Relaxed structures from a DFT study of Cl on O's site in amorphous In-Ga-Zn oxide (In:Ga:Zn = 1:2:1)

They can include metastable forms and reference structures, such as a clean host or a free molecule. Learned potentials proposed many of the starting structures, and made any amorphous part.

A periodic cell (ClGa36In18O98Zn18, charge +1), relaxed in r2SCAN:
171
Lattice="12.8322 0 0 0 12.8322 0 0 0 12.8322" pbc="T T T"
Zn 7.563 1.359 0.077
Ga 0.046 3.886 0.223
O 6.505 7.91 0.219
Zn 2.594 2.271 0.311
O 11.93 9.14 0.424
O 8.737 10.039 0.399
O 9.337 7.037 0.521
O 1.818 4.072 0.564
O 10.602 12.422 0.649
O 4.613 0.107 0.734
O 5.793 10.254 0.737
Ga 10.097 2.76 0.823
O 3.948 8.061 0.805
O 7.724 12.402 0.77
O 11.908 2.384 0.918
O 12.106 5.468 0.863
O 6.465 2.659 1.006
O 4.354 5.271 0.994
O 1.355 7.575 1.143
O 2.899 10.727 1.15
In 12.454 0.285 1.292
O 1.678 0.611 1.35
Ga 7.324 9.325 1.365
O 7.224 5.483 1.524
Ga 4.589 11.322 1.612
Ga 9.231 11.607 1.657
In 5.48 6.827 1.922
Ga 2.398 9.059 1.885
Zn 5.172 1.545 1.966
Ga 7.341 3.787 2.176
Zn 3.1 4.341 2.223
Ga 11.976 9.41 2.204
O 3.531 2.482 2.255
O 9.04 2.972 2.342
Zn 8.721 6.542 2.305
In 0.18 6.306 2.578
O 7.289 8.004 2.722
O 10.623 10.609 2.692
O 0.844 9.679 2.905
O 7.735 10.554 2.908
O 8.77 0.166 3.021
O 11.568 7.803 3.026
Zn 2.254 1.223 3.056
O 2.047 5.505 3.35
O 3.443 8.697 3.4
O 4.97 11.152 3.422
O 12.299 12.822 3.402
Cl 0.549 2.735 3.522
O 5.944 0.849 3.682
Ga 7.22 12.204 3.706
O 6.546 3.722 3.812
O 4.85 6.095 3.777
Ga 9.174 1.727 3.86
O 9.447 5.979 3.947
Ga 7.722 9.119 4.182
Ga 11.301 11.406 4.21
O 12.228 5.359 4.256
Zn 3.104 6.929 4.264
Ga 10.525 7.394 4.487
O 10.644 2.547 4.608
Zn 10.538 4.509 4.644
Ga 4.516 9.548 4.633
O 2.44 0.411 4.735
Ga 11.877 1.176 4.802
Zn 0.812 9.31 4.832
Ga 5.91 5.145 4.901
In 4.376 12.602 4.874
O 9.283 8.733 4.963
Ga 6.255 2.212 5.102
In 1.205 4.558 5.134
O 10.414 12.761 5.117
O 8.063 1.923 5.335
O 6.257 9.15 5.281
O 1.329 7.438 5.379
O 11.941 10.216 5.41
O 7.437 11.807 5.471
O 3.998 8.068 5.896
O 6.68 6.387 6.048
O 4.217 10.83 5.963
O 5.654 3.73 6.098
O 5.114 1.111 6.229
O 11.184 7.386 6.208
O 2.111 2.867 6.35
O 2.877 5.421 6.345
O 12.742 0.977 6.393
Ga 1.768 1.058 6.379
O 9.652 4.458 6.588
Ga 0.031 6.853 6.62
O 1.434 9.935 6.611
In 9.164 12.24 6.638
Ga 5.606 7.708 6.801
Zn 6.763 10.553 6.836
Zn 9.067 2.669 6.857
O 0.151 5.021 6.867
Zn 9.795 8.762 6.895
Ga 2.779 7.19 7.022
Zn 8.27 5.789 7.054
Ga 2.865 10.824 7.202
O 8.713 10.39 7.529
O 2.548 12.622 7.475
Ga 2.816 4.034 7.552
In 12.512 10.416 7.561
Zn 11.272 4.577 7.661
O 9.362 1.088 7.885
Ga 5.94 3.624 7.911
Ga 5.283 0.602 8.007
O 8.772 7.391 8.049
O 11.006 11.82 7.957
O 1.25 7.378 8.066
O 6.29 8.945 8.054
O 4.338 6.956 8.155
O 6.186 11.852 8.246
O 6.562 1.938 8.348
In 11.721 0.87 8.4
O 7.167 4.841 8.44
O 11.148 9.085 8.494
O 4.262 3.664 8.585
O 11.62 3.007 8.782
O 3.421 10.089 8.794
O 0.922 1.411 8.989
O 11.671 5.922 9.007
O 1.815 4.273 9.226
Ga 7.539 8.208 9.242
Zn 5.287 10.447 9.231
O 4.157 0.68 9.445
In 9.826 10.596 9.352
O 0.623 11.302 9.411
In 7.988 1.088 9.607
Ga 0.492 3.029 9.619
In 0.763 6.106 9.636
In 10.348 7.354 9.591
In 2.201 12.763 9.678
O 8.821 2.994 9.819
Ga 4.689 6.98 9.941
Ga 7.941 4.567 10.077
O 6.48 7.17 10.315
O 8.897 8.908 10.337
Zn 3.63 3.893 10.382
Ga 2.621 9.688 10.437
O 11.245 0.888 10.51
O 8.806 12.15 10.533
O 9.093 5.93 10.636
In 10.623 2.909 10.798
O 3.908 5.691 10.959
O 3.864 8.388 10.957
O 6.015 10.064 10.958
O 0.949 9.219 11.134
Ga 12.775 10.815 11.09
O 12.626 3.632 11.222
O 10.941 10.796 11.158
O 2.994 11.304 11.223
O 6.642 0.645 11.255
In 4.595 0.851 11.47
O 11.355 7.35 11.522
O 6.872 4.6 11.562
O 1.169 6.514 11.563
O 2.452 0.876 11.701
Ga 10.3 12.674 11.675
O 4.168 2.867 11.892
In 7.253 11.385 11.89
In 7.637 6.455 12.135
O 9.4 1.656 12.319
Ga 0.216 7.936 12.346
Ga 5.099 8.969 12.291
Zn 10.178 9.069 12.331
O 10.1 4.202 12.476
O 0.396 11.83 12.541
Ga 10.643 5.969 12.588
Zn 5.443 4.062 12.686
In 2.9 6.355 12.702
Ga 2.208 12.127 12.809

A periodic cell (ClGa36In18O98Zn18, charge +1), relaxed in HSE06:
171
Lattice="12.8322 0 0 0 12.8322 0 0 0 12.8322" pbc="T T T"
Zn 7.565 1.359 0.07
Ga 0.032 3.871 0.233
O 6.518 7.915 0.217
Zn 2.601 2.25 0.312
O 11.933 9.133 0.43
O 8.742 10.037 0.412
O 9.33 7.014 0.521
O 1.797 4.02 0.566
O 10.611 12.417 0.64
O 4.623 0.099 0.73
O 5.796 10.256 0.746
Ga 10.094 2.771 0.825
O 3.974 8.067 0.803
O 7.743 12.397 0.754
O 11.894 2.382 0.942
O 12.12 5.468 0.868
O 6.464 2.658 1.007
O 4.33 5.291 0.969
O 1.364 7.594 1.138
O 2.895 10.719 1.136
In 12.448 0.288 1.296
O 1.665 0.59 1.354
Ga 7.323 9.337 1.367
O 7.202 5.481 1.546
Ga 4.58 11.316 1.61
Ga 9.241 11.606 1.647
In 5.479 6.82 1.91
Ga 2.381 9.075 1.902
Zn 5.174 1.535 1.968
O 3.534 2.477 2.248
Ga 7.323 3.786 2.182
Zn 3.072 4.339 2.18
Ga 11.979 9.408 2.207
O 9.029 2.985 2.335
Zn 8.695 6.545 2.309
In 0.186 6.303 2.577
O 7.282 8.021 2.718
O 10.632 10.612 2.691
O 0.837 9.694 2.914
O 7.726 10.57 2.919
O 8.798 0.178 3.011
Zn 2.248 1.233 3.049
O 11.593 7.804 3.035
O 2.041 5.5 3.346
O 12.287 -0.001 3.401
O 3.427 8.689 3.399
O 4.905 11.137 3.422
Cl 0.544 2.73 3.542
O 5.954 0.821 3.685
Ga 7.27 12.225 3.726
Ga 9.177 1.748 3.84
O 6.525 3.707 3.812
O 4.865 6.093 3.765
O 9.469 5.989 3.934
O 12.247 5.347 4.243
Ga 7.713 9.129 4.18
Ga 11.306 11.409 4.207
Zn 3.114 6.918 4.252
Ga 10.525 7.408 4.481
O 10.642 2.544 4.608
Ga 4.5 9.548 4.628
O 2.462 0.427 4.733
Zn 10.552 4.522 4.654
Ga 11.868 1.171 4.813
Zn 0.806 9.314 4.847
Ga 5.9 5.133 4.901
In 4.377 12.586 4.875
O 9.272 8.729 4.959
Ga 6.252 2.198 5.1
In 1.206 4.557 5.131
O 10.422 12.75 5.129
O 8.062 1.929 5.308
O 6.248 9.161 5.274
O 1.339 7.444 5.393
O 11.94 10.23 5.417
O 7.477 11.808 5.481
O 4.002 8.057 5.884
O 4.185 10.825 5.958
O 5.665 3.715 6.1
O 6.666 6.372 6.052
O 5.126 1.087 6.225
O 11.203 7.397 6.191
O 2.867 5.412 6.346
O 12.742 0.981 6.399
Ga 1.767 1.056 6.366
O 2.096 2.866 6.357
O 9.662 4.453 6.597
Ga 0.038 6.849 6.619
O 1.416 9.952 6.631
In 9.19 12.234 6.652
Zn 9.082 2.656 6.821
O 0.145 5.022 6.85
Ga 5.604 7.709 6.791
Zn 6.783 10.551 6.836
Zn 9.801 8.754 6.894
Ga 2.778 7.184 7.007
Zn 8.256 5.771 7.066
Ga 2.853 10.831 7.213
O 8.734 10.396 7.537
O 2.536 12.629 7.478
Ga 2.793 4.032 7.557
In 12.502 10.421 7.569
Zn 11.283 4.578 7.679
O 9.347 1.087 7.882
Ga 5.926 3.606 7.913
Ga 5.281 0.585 8.008
O 8.788 7.377 8.046
O 6.308 8.934 8.044
O 11.013 11.831 7.976
O 4.336 6.975 8.146
O 1.26 7.359 8.065
O 6.17 11.834 8.232
In 11.735 0.87 8.417
O 6.542 1.924 8.37
O 7.162 4.808 8.448
O 11.149 9.089 8.497
O 4.246 3.666 8.577
O 11.616 3 8.794
O 3.415 10.087 8.797
O 0.91 1.405 9.031
O 11.69 5.937 9.014
O 1.794 4.275 9.228
Ga 7.556 8.196 9.224
Zn 5.289 10.432 9.229
In 9.83 10.592 9.356
O 0.621 11.309 9.41
O 4.159 0.645 9.451
In 7.99 1.092 9.604
Ga 0.481 3.03 9.636
In 0.775 6.115 9.639
In 10.356 7.351 9.596
In 2.2 12.762 9.682
O 8.807 2.985 9.863
Ga 4.695 6.999 9.926
Ga 7.933 4.563 10.089
O 6.481 7.191 10.306
O 8.906 8.902 10.32
Zn 3.635 3.914 10.379
Ga 2.618 9.688 10.437
O 11.226 0.889 10.508
O 8.805 12.151 10.531
O 9.079 5.937 10.619
In 10.617 2.899 10.806
O 3.902 5.716 10.935
O 3.871 8.398 10.963
O 6.009 10.09 10.973
O 0.944 9.222 11.127
Ga 12.779 10.822 11.085
O 6.642 0.643 11.249
O 12.612 3.61 11.236
O 10.945 10.798 11.15
O 2.962 11.302 11.216
In 4.599 0.858 11.466
O 11.356 7.345 11.53
O 6.87 4.636 11.573
O 1.186 6.529 11.559
O 2.472 0.864 11.708
Ga 10.297 12.67 11.674
O 4.181 2.867 11.872
In 7.253 11.4 11.885
In 7.646 6.48 12.117
O 9.406 1.661 12.334
Ga 0.22 7.942 12.344
Ga 5.117 8.977 12.294
Zn 10.189 9.086 12.331
O 10.125 4.206 12.474
O 0.387 11.84 12.534
Ga 10.655 5.972 12.606
Zn 5.441 4.064 12.688
In 2.934 6.425 12.669
Ga 2.196 12.121 12.806

A periodic cell (ClGa36In18O98Zn18, charge -1), relaxed in r2SCAN:
171
Lattice="12.8322 0 0 0 12.8322 0 0 0 12.8322" pbc="T T T"
Zn 7.534 1.35 0.093
O 6.447 7.891 0.201
Zn 2.53 2.181 0.255
Ga 12.807 3.827 0.307
O 11.934 9.2 0.412
O 8.714 10.017 0.366
O 1.757 3.994 0.54
O 9.268 6.982 0.565
O 10.539 12.392 0.627
O 4.709 0.121 0.693
O 5.78 10.222 0.726
Ga 10.052 2.736 0.839
O 3.902 8.075 0.782
O 7.694 12.382 0.764
O 12.048 5.421 0.939
O 6.417 2.669 0.983
O 4.289 5.271 0.976
O 1.314 7.659 1.043
O 11.843 2.357 1.064
O 2.92 10.747 1.15
In 12.389 0.246 1.266
O 1.597 0.533 1.31
Ga 7.311 9.277 1.328
O 7.149 5.467 1.505
Ga 4.624 11.357 1.57
Ga 9.187 11.582 1.676
In 5.399 6.829 1.903
Ga 2.414 9.046 1.861
Zn 5.123 1.572 1.964
O 3.423 2.406 2.095
Ga 7.322 3.77 2.151
Zn 3.001 4.305 2.17
Ga 11.986 9.41 2.197
O 8.989 2.917 2.343
Zn 8.648 6.49 2.326
In 0.204 6.302 2.577
O 7.275 7.984 2.707
O 10.664 10.653 2.688
O 0.858 9.649 2.919
O 7.784 10.515 2.867
O 8.687 0.143 3.017
Zn 2.08 1.25 3.003
O 11.558 7.787 2.98
O 2.117 5.771 3.074
O 12.347 0.043 3.405
O 3.487 8.763 3.392
O 5.141 11.289 3.365
Ga 7.101 12.155 3.644
O 5.941 0.964 3.68
Cl 0.604 2.903 3.751
O 6.644 3.794 3.837
O 4.921 6.257 3.846
Ga 9.178 1.656 3.904
O 9.426 5.924 3.939
Ga 7.753 9.095 4.151
Ga 11.321 11.484 4.199
Zn 3.069 6.954 4.296
O 12.187 5.517 4.389
Ga 10.528 7.339 4.456
O 10.637 2.58 4.562
O 2.432 0.501 4.716
Zn 10.529 4.494 4.674
Ga 4.552 9.531 4.66
Ga 11.955 1.294 4.772
Zn 0.804 9.315 4.846
In 4.369 12.7 4.812
In 3.245 3.792 4.895
Ga 6.023 5.234 4.874
O 9.301 8.682 4.943
O 10.406 0.032 5.056
Ga 6.294 2.269 5.108
O 6.301 9.19 5.261
O 8.091 1.965 5.385
O 11.914 10.248 5.377
O 7.412 11.842 5.424
O 1.445 7.502 5.492
Ga 0.054 6.351 5.896
O 4.2 10.907 5.852
O 6.809 6.451 6.019
O 4.049 8.146 5.964
O 5.672 3.806 6.087
O 11.289 7.321 6.141
O 5.126 1.153 6.222
O 12.745 0.971 6.402
Ga 1.764 1.052 6.409
O 2.972 5.49 6.419
O 2.248 2.797 6.545
O 1.41 9.999 6.577
In 9.153 12.277 6.574
O 9.779 4.471 6.677
Ga 5.679 7.716 6.813
Zn 6.814 10.58 6.819
Zn 9.104 2.708 6.929
Zn 9.85 8.69 6.864
Zn 8.309 5.75 7.091
Ga 2.848 7.255 7.128
Ga 2.882 10.836 7.12
O 0.439 5.222 7.297
O 8.753 10.382 7.427
In 12.458 10.395 7.508
O 2.57 12.619 7.461
Ga 2.385 4.239 7.653
Zn 11.411 4.636 7.783
O 9.261 1.073 7.882
Ga 5.747 3.718 7.937
O 10.955 11.84 7.882
Ga 5.256 0.626 7.995
O 6.333 9.005 8.044
O 4.548 6.891 8.128
O 8.783 7.38 8.052
O 6.269 11.922 8.228
In 11.807 0.799 8.447
O 6.393 2.039 8.45
O 7.111 4.838 8.415
O 4.054 3.801 8.535
O 11.123 9.062 8.472
O 1.938 7.75 8.682
O 3.464 10.158 8.709
O 11.643 2.959 8.8
O 0.962 1.385 9.089
Ga 7.526 8.203 9.233
Zn 5.286 10.539 9.212
O 11.592 5.814 9.301
In 9.789 10.603 9.287
O 0.464 11.372 9.298
O 1.704 4.297 9.442
O 4.183 0.486 9.471
In 0.738 6.272 9.486
In 7.903 1.076 9.553
In 10.308 7.349 9.632
In 2.207 12.627 9.662
Ga 0.456 2.979 9.761
O 8.774 2.989 9.775
Ga 4.701 6.939 9.932
Ga 7.88 4.556 10.053
Ga 2.477 9.373 10.127
O 6.487 7.185 10.335
O 8.868 8.938 10.304
Zn 3.551 3.918 10.362
O 11.19 0.856 10.495
O 8.764 12.13 10.502
O 9.018 5.919 10.633
In 10.544 2.884 10.792
O 3.853 8.352 10.903
O 0.76 9.116 10.932
O 3.961 5.675 11.016
O 5.942 10.117 10.954
Ga 12.76 10.787 11.002
O 10.909 10.783 11.101
O 2.673 11.038 11.101
O 6.653 0.657 11.25
O 12.528 3.415 11.36
In 4.618 0.877 11.462
O 6.827 4.559 11.549
O 1.075 6.468 11.53
O 11.24 7.387 11.604
Ga 10.26 12.626 11.645
O 2.51 0.714 11.702
O 4.099 2.856 11.844
In 7.242 11.374 11.879
In 7.591 6.413 12.151
O 9.371 1.647 12.315
Ga 0.168 7.94 12.297
Ga 5.04 8.973 12.252
Zn 10.196 9.123 12.307
O 10.057 4.191 12.499
O 0.311 11.797 12.484
Zn 5.352 4.083 12.648
Ga 10.603 5.955 12.645
In 2.817 6.362 12.674
Ga 2.133 11.986 12.734

A periodic cell (ClGa36In18O98Zn18, charge -1), relaxed in HSE06:
171
Lattice="12.8322 0 0 0 12.8322 0 0 0 12.8322" pbc="T T T"
Zn 7.535 1.343 0.098
O 6.454 7.894 0.201
Zn 2.535 2.157 0.26
Ga 12.789 3.814 0.306
O 11.94 9.196 0.414
O 8.716 10.013 0.363
O 1.73 3.936 0.533
O 9.261 6.952 0.562
O 10.543 12.385 0.627
O 4.734 0.128 0.694
O 5.787 10.224 0.734
Ga 10.045 2.744 0.835
O 3.925 8.091 0.79
O 7.705 12.371 0.756
O 12.057 5.423 0.931
O 6.419 2.673 0.985
O 4.269 5.298 0.95
O 1.332 7.69 1.022
O 11.827 2.352 1.066
O 2.935 10.752 1.143
In 12.379 0.251 1.276
O 1.579 0.516 1.32
Ga 7.315 9.282 1.328
O 7.129 5.466 1.521
Ga 4.637 11.368 1.568
Ga 9.189 11.579 1.675
In 5.402 6.82 1.897
Ga 2.414 9.062 1.87
Zn 5.123 1.58 1.972
O 3.421 2.408 2.097
Zn 2.97 4.313 2.119
Ga 7.306 3.772 2.161
Ga 11.997 9.409 2.195
O 8.977 2.922 2.334
Zn 8.628 6.489 2.328
In 0.195 6.297 2.568
O 7.272 7.993 2.702
O 10.673 10.649 2.684
O 0.859 9.656 2.924
O 7.793 10.517 2.865
O 8.691 0.143 3.015
Zn 2.075 1.259 3.001
O 2.097 5.778 3.049
O 11.579 7.788 2.982
O 12.329 0.043 3.41
O 3.48 8.768 3.397
O 5.153 11.31 3.358
Ga 7.107 12.156 3.646
O 5.941 0.964 3.689
Cl 0.59 2.884 3.772
O 6.616 3.793 3.837
O 4.922 6.263 3.836
Ga 9.171 1.667 3.885
O 9.451 5.923 3.92
Ga 7.748 9.1 4.145
Ga 11.313 11.48 4.196
Zn 3.059 6.945 4.282
O 12.203 5.511 4.384
Ga 10.53 7.342 4.445
O 10.636 2.566 4.557
O 2.462 0.508 4.712
Zn 10.544 4.492 4.681
Ga 4.543 9.512 4.674
Ga 11.942 1.275 4.797
In 4.384 12.691 4.817
In 3.218 3.776 4.885
Ga 5.989 5.221 4.881
O 9.292 8.669 4.934
Zn 0.797 9.316 4.861
O 10.407 0.016 5.071
Ga 6.288 2.265 5.11
O 6.298 9.194 5.252
O 8.088 1.979 5.356
O 11.908 10.256 5.379
O 7.429 11.837 5.418
O 1.451 7.503 5.501
O 4.155 10.9 5.827
Ga 0.059 6.35 5.89
O 6.789 6.431 6.026
O 4.056 8.138 5.973
O 5.697 3.791 6.104
O 11.299 7.326 6.119
O 5.138 1.133 6.231
Ga 1.778 1.046 6.392
O 12.762 0.953 6.414
O 2.971 5.49 6.431
O 2.246 2.791 6.554
O 1.383 10.019 6.599
In 9.148 12.285 6.581
O 9.786 4.458 6.684
Ga 5.678 7.704 6.82
Zn 6.829 10.571 6.814
Zn 9.103 2.693 6.905
Zn 9.853 8.684 6.856
Zn 8.299 5.733 7.1
Ga 2.851 7.247 7.128
Ga 2.867 10.842 7.125
O 0.432 5.222 7.288
O 8.766 10.391 7.426
In 12.431 10.417 7.498
O 2.571 12.624 7.469
Ga 2.396 4.234 7.653
Zn 11.422 4.619 7.798
O 9.166 1.067 7.875
Ga 5.746 3.701 7.949
O 10.943 11.869 7.891
Ga 5.255 0.607 8.004
O 8.798 7.366 8.049
O 6.348 8.989 8.038
O 4.55 6.899 8.136
O 6.239 11.891 8.204
O 7.118 4.811 8.432
In 11.904 0.747 8.502
O 6.357 2.026 8.496
O 4.055 3.807 8.539
O 11.12 9.078 8.462
O 1.947 7.737 8.684
O 3.449 10.153 8.708
O 11.653 2.926 8.803
O 1 1.402 9.144
Ga 7.546 8.192 9.218
Zn 5.28 10.523 9.212
O 11.607 5.842 9.288
In 9.79 10.611 9.282
O 0.42 11.451 9.284
O 1.698 4.31 9.434
O 4.199 0.436 9.493
In 0.746 6.274 9.485
In 7.899 1.089 9.568
In 10.317 7.356 9.631
In 2.224 12.626 9.672
Ga 0.453 2.998 9.766
O 8.773 2.985 9.819
Ga 4.713 6.955 9.933
Ga 7.888 4.558 10.07
Ga 2.468 9.355 10.119
O 6.493 7.211 10.335
O 8.88 8.941 10.28
Zn 3.549 3.942 10.365
O 11.19 0.846 10.505
O 8.765 12.128 10.507
O 9.016 5.934 10.625
In 10.55 2.856 10.796
O 3.855 8.36 10.915
O 0.732 9.122 10.891
O 3.964 5.698 11.009
O 5.927 10.147 10.972
Ga 12.775 10.811 10.988
O 10.918 10.788 11.087
O 2.596 11.024 11.085
O 6.659 0.651 11.252
O 12.514 3.419 11.357
In 4.633 0.886 11.466
O 1.101 6.499 11.519
O 6.828 4.594 11.557
O 11.241 7.386 11.605
Ga 10.26 12.614 11.649
O 2.542 0.686 11.723
O 4.108 2.855 11.828
In 7.25 11.38 11.876
In 7.598 6.435 12.141
O 9.374 1.644 12.326
Ga 0.17 7.955 12.282
Ga 5.056 8.983 12.259
Zn 10.215 9.151 12.295
O 10.08 4.187 12.489
O 0.298 11.802 12.488
Zn 5.35 4.088 12.647
Ga 10.607 5.954 12.642
In 2.848 6.442 12.647
Ga 2.117 11.979 12.743

A periodic cell (Ga36In18O99Zn18), relaxed in r2SCAN:
171
Lattice="12.8322 0 0 0 12.8322 0 0 0 12.8322" pbc="T T T"
Ga 2.187 12.094 0.002
Zn 7.575 1.356 0.14
O 6.444 7.905 0.247
Ga 0.015 3.891 0.301
Zn 2.563 2.242 0.4
O 8.734 10.012 0.446
O 11.915 9.141 0.504
O 1.784 4.054 0.644
O 9.262 7.004 0.552
O 5.759 10.262 0.746
O 10.61 12.389 0.673
O 4.635 0.128 0.78
O 3.896 8.089 0.818
O 7.735 12.382 0.774
Ga 10.083 2.77 0.92
O 12.054 5.475 0.939
O 4.301 5.299 1.024
O 11.898 2.422 1.074
O 6.455 2.645 1.063
O 1.331 7.572 1.212
O 2.881 10.741 1.198
In 12.444 0.322 1.311
O 1.661 0.645 1.415
Ga 7.285 9.32 1.367
O 7.129 5.433 1.582
Ga 4.576 11.341 1.643
Ga 9.228 11.604 1.693
Ga 2.39 9.059 1.929
Zn 5.116 1.577 2.031
In 5.415 6.836 1.976
Ga 7.363 3.738 2.258
Zn 3.066 4.364 2.263
Zn 8.606 6.508 2.302
Ga 11.963 9.463 2.277
O 3.487 2.509 2.359
O 9.051 2.961 2.432
In 0.179 6.317 2.608
O 7.225 8.014 2.747
O 10.643 10.689 2.776
O 7.682 10.567 2.902
O 8.726 0.181 3.002
O 0.844 9.702 2.954
O 11.565 7.833 3.091
Zn 2.031 1.43 3.168
O 12.282 0.133 3.422
O 1.988 5.459 3.445
O 3.431 8.647 3.436
O 4.938 11.149 3.448
O 5.933 0.856 3.721
Ga 7.195 12.221 3.717
O 4.796 6.069 3.834
O 6.525 3.701 3.874
O 9.407 5.987 3.921
O 0.714 2.616 3.994
Ga 9.335 1.545 4.059
Ga 7.622 9.178 4.191
Ga 11.305 11.595 4.273
O 12.255 5.414 4.376
Zn 3.052 6.89 4.391
Ga 10.339 7.503 4.422
O 10.725 2.634 4.598
Ga 12.216 1.532 4.686
Zn 10.463 4.535 4.654
Ga 4.454 9.545 4.678
O 2.402 0.416 4.772
Ga 5.892 5.13 4.942
Zn 0.778 9.396 4.879
In 4.331 12.636 4.863
O 9.183 8.82 4.984
O 10.315 0.085 5.111
In 1.262 4.238 5.132
Ga 6.286 2.204 5.159
O 6.192 9.142 5.312
O 8.098 1.925 5.413
O 11.905 10.335 5.436
O 1.301 7.519 5.474
O 7.447 11.767 5.468
Ga 12.653 6.537 5.923
O 6.708 6.392 6.034
O 3.951 8.076 5.969
O 4.2 10.863 5.972
O 11.059 7.357 6.114
O 5.65 3.726 6.159
O 5.138 1.084 6.258
Ga 1.768 1.035 6.435
O 12.738 1.006 6.401
O 2.815 5.452 6.416
O 2.218 2.82 6.502
O 9.69 4.476 6.644
O 1.416 9.997 6.622
In 9.167 12.246 6.658
Ga 5.606 7.694 6.813
Zn 9.078 2.697 6.941
O 0.185 5 6.857
Zn 9.768 8.766 6.918
Zn 6.748 10.57 6.865
Zn 8.272 5.787 7.078
Ga 2.759 7.212 7.154
Ga 2.866 10.84 7.22
O 2.562 12.628 7.541
Ga 2.824 4.089 7.649
O 8.706 10.402 7.555
In 12.497 10.406 7.593
Zn 11.323 4.607 7.741
O 9.351 1.088 7.932
Ga 5.268 0.607 8.045
Ga 5.932 3.639 7.97
O 10.998 11.829 7.978
O 4.477 6.837 8.135
O 8.773 7.387 8.073
O 6.293 8.959 8.062
O 6.211 11.875 8.287
In 11.725 0.887 8.401
O 6.538 1.946 8.405
O 7.212 4.815 8.468
O 11.121 9.07 8.489
O 1.795 7.683 8.62
O 4.271 3.697 8.678
O 11.628 3.012 8.838
O 3.449 10.132 8.797
O 0.91 1.387 9.085
O 11.715 5.907 9.12
O 1.794 4.293 9.296
Ga 7.531 8.218 9.251
Zn 5.285 10.472 9.263
In 9.824 10.596 9.374
O 0.615 11.24 9.431
O 4.166 0.654 9.508
In 7.976 1.07 9.633
In 0.83 6.217 9.624
In 10.354 7.344 9.617
Ga 0.495 3.027 9.694
In 2.205 12.716 9.732
O 8.818 2.969 9.885
Ga 4.678 6.979 9.933
Ga 7.951 4.547 10.125
O 6.476 7.184 10.333
O 8.889 8.906 10.347
Ga 2.523 9.568 10.325
O 11.214 0.853 10.521
Zn 3.62 3.91 10.468
O 8.796 12.133 10.566
O 9.093 5.921 10.675
In 10.62 2.868 10.866
O 3.855 8.385 10.943
O 3.893 5.716 10.989
O 6.006 10.066 10.98
Ga 12.781 10.793 11.129
O 0.887 9.166 11.177
O 10.94 10.771 11.183
O 2.858 11.194 11.219
O 6.651 0.662 11.3
O 12.619 3.52 11.325
In 4.61 0.895 11.527
O 6.839 4.607 11.582
O 1.085 6.452 11.647
O 11.287 7.38 11.594
Ga 10.294 12.648 11.708
O 2.488 0.829 11.762
In 7.236 11.386 11.907
O 4.144 2.888 11.984
In 7.586 6.48 12.126
Ga 5.046 8.985 12.298
O 9.422 1.65 12.397
Ga 0.171 7.913 12.407
Zn 10.184 9.085 12.36
O 10.102 4.187 12.526
Ga 10.589 5.963 12.622
O 0.371 11.843 12.57
In 2.866 6.379 12.709
Zn 5.451 4.074 12.777
